Relaxed structures: amorphous Ge33Ga15As5S47

A learned potential made each cell by melting and quenching, and set its density. DFT then relaxed only the atoms.

A cell of the glass (As4Ga12Ge26S37), relaxed in r2SCAN-D3:
79
Lattice="12.3836 0 0 0 12.3836 0 0 0 12.3836" pbc="T T T"
S 3.368 1.137 0.54
S 11.208 8.811 0.525
Ge 5.745 1.128 0.828
S 2.651 8.143 0.826
Ga 9.336 4.712 0.98
Ga 9.182 10.013 1.054
Ga 10.8 0.784 1.231
Ge 1.67 2.65 1.441
Ge 2.324 11.521 1.426
S 7.797 8.416 1.711
Ge 5.787 9.466 1.685
Ge 4.025 6.426 1.775
S 6.311 3.012 1.925
S 10.622 2.997 1.865
Ga 0.613 8.147 1.958
S 0.551 0.652 2.186
S 0.106 5.983 2.318
S 9.398 11.823 2.313
Ge 6.031 11.762 2.918
S 8.647 5.275 3.127
Ge 2.167 5.454 3.275
S 4.753 8.024 3.452
S 3.702 11.836 3.498
S 2.322 3.253 3.569
Ge 10.01 7.227 3.615
S 0.697 9.643 3.65
Ge 6.086 1.968 3.935
Ga 9.715 3.4 3.977
S 8.381 1.798 4.865
S 5.512 4.688 5.215
Ga 5.842 6.918 5.186
S 8.024 7.528 5.221
S 11.46 3.936 5.321
Ge 1.962 8.832 5.347
Ge 3.977 10.381 5.278
Ga 11.328 6.279 5.526
As 1.529 6.412 5.466
As 6.372 11.169 5.537
S 10.129 10.155 5.736
Ge 8.09 9.548 6.126
S 3.506 11.933 6.991
Ge 12.127 2.388 7.08
S 2.08 3.19 7.079
S 4.769 7.86 7.085
Ge 8.817 2.212 7.287
S 0.961 9.332 7.264
Ge 5.851 4.358 7.436
Ge 11.021 11.535 7.438
Ge 2.07 5.395 7.71
S 10.828 6.913 7.655
S 7.923 5.136 7.876
Ge 5.765 11.933 7.925
As 6.423 2.043 8.121
S 8.867 12.27 8.241
S 7.868 8.732 8.26
Ga 4.334 5.951 8.457
Ga 2.127 10.844 8.473
Ge 12.25 5.726 8.779
S 11.485 3.617 8.992
Ge 3.011 1.99 9.099
Ge 5.649 8.984 9.091
S 1.035 0.39 9.236
S 11.317 10.053 9.444
Ga 9.23 9.468 9.928
Ga 7.598 5.725 10.013
S 5.516 6.694 10.325
Ga 8.65 0.452 10.533
S 2.672 3.736 10.515
S 2.638 10.007 10.513
Ge 6.767 2.09 10.807
S 9.074 7.316 10.77
Ge 2.548 7.694 10.838
As 0.331 6.218 11.122
Ge 0.059 11.519 11.063
S 10.763 0.942 11.336
Ge 0.497 3.616 11.294
S 8.257 4 11.392
S 8.113 10.712 11.419
Ge 10.613 6.63 12.279

A cell of the glass (As4Ga12Ge27S38), relaxed in r2SCAN-D3:
81
Lattice="12.4887 0 0 0 12.4887 0 0 0 12.4887" pbc="T T T"
Ga 11.766 0.336 0.089
Ge 5.608 11.473 0.227
S 1.026 5.621 0.277
S 6.837 3.605 0.363
S 3.134 2.637 0.82
Ga 7.447 10.05 1.133
As 3.737 9.927 1.221
As 0.936 11.374 1.228
S 4.453 6.375 1.405
Ge 11.845 9.493 1.42
S 9.967 0.539 1.55
Ga 2.698 4.799 1.5
Ge 9.881 4.059 1.774
Ge 9.667 10.786 1.821
S 5.93 0.35 2.218
As 12.197 3.214 2.304
S 9.817 6.393 2.325
Ge 7.357 2.349 2.503
Ga 4.223 1.78 2.619
Ge 2.785 7.631 2.912
S 6.865 8.664 2.963
Ge 11.728 7.456 3.092
S 5.406 3.483 3.527
Ge 0.673 12.175 3.538
Ge 4.91 9.951 3.59
S 2.439 5.05 3.743
Ge 0.184 5.2 3.676
S 2.833 0.57 4.008
Ge 11.557 1.581 4.099
S 9.718 10.742 4.143
Ge 8.353 5.716 4.287
S 1.171 10.109 4.522
S 4.097 8.045 4.722
Ga 8.107 9.153 4.811
Ge 9.437 0.556 5.15
S 9.646 3.999 5.284
Ge 11.672 8.837 5.331
S 9.078 7.364 5.738
Ge 11.681 4.748 5.938
Ge 2.789 1.854 5.973
As 0.346 2.48 6.047
Ge 5.276 2.845 6.007
S 1.059 7.291 6.325
S 6.674 10.165 6.398
Ge 2.322 9.293 6.601
S 10.727 12.041 6.813
S 4.694 4.91 6.874
S 2.979 0.114 7.474
Ge 5.246 8.581 7.673
Ge 11.85 1.144 7.834
Ge 11.922 6.438 7.897
S 0.4 10.021 8.292
Ga 7.741 10.556 8.398
Ge 5.946 1.587 8.622
S 9.445 9.166 8.617
S 10.471 2.609 8.736
Ge 1.185 12.152 8.746
S 7.97 0.286 8.826
Ga 5.609 5.015 8.887
S 6.825 6.981 8.925
S 7.332 3.512 9.203
S 0.769 4.79 9.204
S 5.762 10.052 9.64
Ga 11.691 3.45 10.44
Ga 1.183 9.551 10.411
S 2.882 7.901 10.481
S 4.905 1.142 10.599
Ga 10.005 9.63 10.699
S 2.049 11.588 10.736
S 4.277 4.916 10.758
Ga 2.062 5.725 10.806
Ge 6.384 8.183 10.802
S 10.47 11.883 10.801
Ge 8.233 0.236 11.218
Ge 8.352 2.877 11.229
S 0.419 1.959 11.499
S 11.884 8.644 11.627
S 9.983 4.454 11.687
Ga 4.873 2.954 11.829
S 8.308 8.493 11.972
Ge 4.377 8.057 12.378

A cell of the glass (As4Ga12Ge26S37), relaxed in r2SCAN-D3:
79
Lattice="12.3836 0 0 0 12.3836 0 0 0 12.3836" pbc="T T T"
S 10.343 12.207 0.024
S 6.648 9.668 0.255
Ge 11.052 6.552 0.505
Ga 0.142 0.008 0.571
S 0.616 2.285 0.591
S 8.909 3.414 0.721
S 12.038 8.507 0.726
As 3.722 0.687 0.949
Ge 1.692 7.413 1.091
S 8.952 6.999 1.332
S 3.106 9.383 1.415
Ge 6.201 0.729 1.57
Ge 6.401 3.412 1.829
Ge 3.491 4.892 1.808
S 5.716 5.958 1.809
Ge 11.015 2.995 1.863
S 11.961 5.159 1.92
Ge 6.993 10.78 2.339
S 9.19 10.582 2.82
S 0.368 11.657 2.792
S 4.108 3.025 3.088
Ga 9.376 8.414 3.217
Ga 2.292 10.529 3.295
Ga 5.942 6.561 3.925
Ge 0.205 1.399 4.039
S 3.945 11.822 4.035
Ge 7.29 3.34 4.24
S 4.494 8.275 4.233
Ge 5.61 10.345 4.541
S 11.062 7.5 4.565
S 7.788 7.643 4.734
S 9.479 4.081 4.805
S 2.203 5.614 4.818
S 6.877 1.274 4.889
As 10.543 0.446 5.043
Ga 3.743 3.964 5.127
S 1.62 9.427 5.317
S 5.945 4.875 5.485
Ga 9.415 6.259 5.616
Ga 2.872 7.547 5.715
Ga 11.814 9.184 6.139
Ge 1.442 1.478 6.33
Ga 10.213 2.362 6.435
S 3.473 2.345 6.694
Ga 7.456 0.679 7.014
As 8.455 10.77 6.974
Ge 10.965 11.348 7.028
Ge 5.943 10.175 7.163
S 12.253 3.053 7.473
S 9.155 6.05 7.877
S 3.548 7.514 7.921
S 12.361 7.624 7.93
S 8.614 2.343 7.993
Ge 3.461 5.038 8.03
S 1.294 0.039 8.123
S 5.598 12.273 8.071
Ge 6.777 6.725 8.287
S 5.827 4.507 8.553
Ge 1.878 8.646 9.23
Ge 0.067 1.551 9.258
Ga 10.557 7.27 9.266
Ge 8.747 11.063 9.359
Ge 10.169 0.665 10.32
S 4.319 10.432 10.342
S 9.685 9.111 10.419
Ge 2.743 4.927 10.468
Ge 6.499 11.111 10.628
Ge 6.497 4.261 10.74
S 6.92 6.591 10.691
Ge 1.536 2.753 10.932
S 10.842 5.68 10.864
As 3.784 1.688 11.016
S 2.117 7.036 11.021
Ge 8.46 2.499 11.101
S 1.176 11.268 11.317
S 6.776 0.784 11.656
Ga 8.149 8.156 11.893
Ge 4.37 3.867 12.007
Ge 3.205 11.03 12.187

A cell of the glass (As4Ga12Ge26S38), relaxed in r2SCAN-D3:
80
Lattice="12.4383 0 0 0 12.4383 0 0 0 12.4383" pbc="T T T"
S 6.777 9.599 0.036
Ge 3.013 1.523 0.286
S 12.256 9.774 0.649
S 8.029 4.31 0.664
S 6.796 0.935 0.809
S 1.042 6.286 0.872
As 10.435 8.422 0.857
Ga 7.986 11.35 0.982
Ga 1.549 8.516 1.239
Ge 4.979 9.177 1.376
S 10.643 1.993 1.704
Ga 8.43 2.306 1.652
S 4.742 5.209 1.71
Ge 11.207 6.042 1.751
S 1.784 2.853 1.914
Ga 2.455 5.079 2.259
S 4.527 11.24 2.257
S 8.034 6.998 2.556
Ge 5.766 7.177 2.842
Ge 9.51 8.643 3.145
S 8.079 10.632 3.206
S 2.276 8.696 3.444
Ge 3.01 10.768 3.807
Ga 2.475 1.83 3.86
S 8.096 2.061 3.915
S 4.696 1.678 3.993
S 1.398 12.254 3.988
S 11.93 6.21 4.385
Ge 1.691 5.651 4.588
Ga 8.411 12.357 4.737
Ge 10.412 2.404 4.763
Ge 11.383 8.457 4.969
Ge 7.253 4.446 5.306
S 1.568 3.386 5.393
Ge 4.931 7.515 5.35
S 10.552 0.06 5.465
S 4.968 5.057 5.474
S 4.236 10.728 5.813
Ga 4.867 0.604 5.939
S 7.016 7.948 6.307
S 7.097 0.319 6.639
Ge 2.808 6.832 6.616
Ga 3.46 3.694 6.695
As 10.112 7.824 7.039
S 1.382 8.641 6.975
S 9.612 2.952 7.057
Ge 8.156 6.146 7.108
Ge 7.239 2.674 7.209
Ge 8.445 9.758 7.246
S 4.169 1.852 7.66
Ge 10.149 0.735 7.84
Ga 3.097 9.915 7.81
S 0.081 1.265 8.09
Ge 0.277 5.306 8.205
S 2.691 5.157 8.305
Ga 12.013 8.311 8.585
S 4.71 8.67 8.939
S 11.497 10.486 8.954
S 2.744 11.546 9.23
S 8.212 9.241 9.434
Ge 12.414 3.136 9.513
Ge 7.664 5.582 9.549
Ge 0.624 11.917 9.572
Ge 7.171 2.995 9.756
S 0.375 6.803 10.014
Ga 6.286 10.058 10.147
S 5.724 12.207 10.075
S 9.55 6.286 10.423
As 10.224 2.772 10.469
Ge 3.705 7.16 10.559
S 5.082 3.161 10.724
S 1.73 2.413 10.83
Ge 7.523 0.748 10.973
S 6.157 6.592 11.039
As 9.451 11.657 11.502
Ge 0.795 0.47 11.825
Ge 10.176 4.76 11.98
Ge 10.882 1.106 12.112
Ga 5.863 4.644 12.204
S 3.319 9.028 12.25

A cell of the glass (As4Ga12Ge27S38), relaxed in r2SCAN-D3:
81
Lattice="12.4887 0 0 0 12.4887 0 0 0 12.4887" pbc="T T T"
S 10.025 12.245 0.015
S 9.067 3.25 0.104
Ge 6.626 9.654 0.192
Ga 10.846 1.909 0.392
Ga 1.356 8.018 0.382
Ge 9.593 8.857 0.448
Ge 3.937 10.918 0.656
Ge 2.581 0.689 1.074
S 8.484 6.621 1.073
S 3.348 7.581 1.456
S 11.787 8.792 1.593
Ga 9.53 4.67 1.716
Ge 5.233 2.72 2.027
S 11.799 5.146 1.983
Ge 3.244 5.392 1.981
S 0.756 12.393 2.131
S 5.473 4.908 2.328
Ge 11.963 1.689 2.539
S 6.656 1.002 2.81
S 3.305 1.99 2.841
Ga 11.632 7.18 3.124
S 3.693 10.732 3.074
S 10.401 0.26 3.533
S 8.828 3.796 3.82
Ge 12.394 3.843 3.874
S 1.212 7.451 4.018
Ga 8.553 1.518 4.143
Ge 4.709 8.828 4.141
Ga 5.266 12.066 4.118
Ge 2.013 5.263 4.158
S 6.762 10.321 4.38
S 10.016 6.82 4.672
S 0.942 10.875 5.226
Ge 10.461 4.514 5.445
S 5.537 3.211 5.536
Ga 11.442 11.976 5.612
Ge 5.636 5.478 5.836
S 10.066 10.131 5.888
Ga 1.324 8.634 6.016
S 4.51 0.197 6.146
Ge 3.284 2.83 6.131
S 8.038 0.796 6.265
As 3.051 5.456 6.282
Ga 7.929 10.911 6.257
S 3.563 9.181 6.353
S 11.748 1.462 6.62
Ga 2.761 11.387 6.572
Ga 10.568 7.886 6.723
Ge 8.28 4.899 7.186
Ga 9.806 1.568 7.733
As 0.163 7.879 7.935
Ge 1.141 5.399 7.969
S 8.879 7.065 8.058
S 6.112 5.231 8.265
S 7.338 10.16 8.286
S 3.529 2.898 8.568
Ge 5.979 2.882 8.635
S 1.817 12.065 8.596
Ge 5.726 8.364 8.704
S 9.177 3.452 8.79
Ge 5.838 11.91 9.23
S 9.808 12.261 9.159
As 2.556 6.687 9.681
Ge 2.126 9.817 9.725
Ge 3.424 0.93 9.789
S 4.458 10.072 9.788
Ge 10.085 6.447 10.11
Ge 11.668 12.076 10.69
S 10.255 8.676 10.801
Ge 5.992 4.088 10.95
Ge 8.47 0.714 10.958
S 12.231 2.011 11.025
S 4.032 5.453 11.102
S 6.461 7.94 11.055
As 0.765 6.187 11.324
Ge 7.795 6.012 11.374
S 6.795 11.623 11.41
Ge 2.015 2.094 11.595
S 1.853 10.181 12.179
S 5.272 2.342 12.338
Ge 2.334 4.507 12.279

A cell of the glass (As4Ga12Ge26S37), relaxed in r2SCAN-D3:
79
Lattice="12.3836 0 0 0 12.3836 0 0 0 12.3836" pbc="T T T"
S 1.807 3.693 0.171
S 8.671 4.366 0.247
S 1.633 11.223 0.516
Ga 6.835 0.017 0.836
Ga 8.091 8.562 0.752
S 6.528 7.001 1.15
S 4.824 0.926 1.343
S 11.657 6.418 1.545
S 11.273 2.717 1.82
Ga 0.397 4.463 1.864
S 8.699 0.212 1.975
Ga 3.059 11.925 2.083
S 9.628 9.182 2.272
Ge 3.67 6.184 2.395
Ge 11.788 0.489 2.62
S 1.073 9.281 2.994
S 4.463 10.309 3.035
Ge 9.133 2.56 3.068
Ge 3.091 8.427 3.31
Ge 9.804 7.208 3.358
As 1.778 1.11 3.482
Ge 3.482 3.018 3.539
S 1.897 4.988 3.553
S 5.285 5.723 4.116
Ge 8.852 11.509 4.243
S 10.314 1.063 4.566
Ge 6.708 7.599 4.72
S 6.675 0.221 5.056
S 11.303 7.844 5.218
Ge 0.764 9.257 5.241
Ga 5.048 10.955 5.269
Ge 9.415 4.015 5.547
Ge 1.399 0.63 5.827
Ge 3.058 8.229 5.773
S 12.343 11.257 5.907
S 3.551 3.016 5.957
Ga 4.358 5.148 6.194
Ge 7.724 5.842 6.367
As 5.248 8.916 6.548
S 11.414 4.507 6.719
S 3.398 12.127 6.694
S 2.559 6.36 6.838
As 9.451 10.752 7.174
Ge 6.827 0.703 7.348
Ga 0.27 2.466 7.307
Ga 10.341 8.497 7.283
Ge 8.813 2.305 7.37
S 6.039 4.947 7.628
Ge 4.406 1.681 7.796
S 8.897 6.893 8.101
As 7.266 10.82 8.284
S 10.81 1.534 8.35
S 12.252 8.097 8.374
Ga 10.306 5.126 8.668
Ge 2.581 9.794 8.739
S 1.658 3.179 8.92
Ga 10.812 11.669 8.952
S 8.524 3.702 9.214
S 0.676 11.171 9.555
Ge 3.451 6.431 9.827
S 5.213 7.904 10.098
S 3.965 11.165 10.164
S 11.711 5.277 10.461
Ge 12.124 8.963 10.528
Ga 7.96 11.467 10.497
S 2.104 8.256 10.645
Ge 0.255 2.923 10.738
Ge 2.118 0.123 11.054
S 10.095 11.582 11.079
S 7.133 1.289 11.231
Ge 9.337 2.569 11.242
S 9.15 7.683 11.309
Ge 4.701 1.993 11.445
Ge 7.012 5.984 11.431
Ge 4.174 9.257 11.737
Ga 10.281 5.902 12.175
S 6.811 10.338 12.207
Ge 3.459 5.361 12.275
S 5.3 4.028 12.369
